Relaxed surfaces of Mg2AlB5 (R-3m)

Miller indices refer to the conventional cell with roughly a = 3.0 Å, c = 58.6 Å. A slab's termination, or an adsorbate's site, needn't be the most stable one. Unless it was free, the lattice is the bulk crystal's, which may come from another functional.

A (0001) slab (2 Al, 10 B and 4 Mg atoms), relaxed in r2SCAN:
16
Lattice="3.0573 0 0 -1.5287 2.6477 0 0 0 31.4418" pbc="T T F"
Al 0 0 7.095
B 1.529 0.883 8.649
B 0 1.765 8.649
Mg 0 0 10.476
B 1.529 0.883 12.202
B 0 1.765 12.202
Mg 0 0 13.973
B 1.529 0.883 15.721
B 0 1.765 15.721
Mg 0 0 17.469
B 1.529 0.883 19.24
B 0 1.765 19.24
Mg 0 0 20.966
B 1.529 0.883 22.793
B 0 1.765 22.793
Al 0 0 24.347
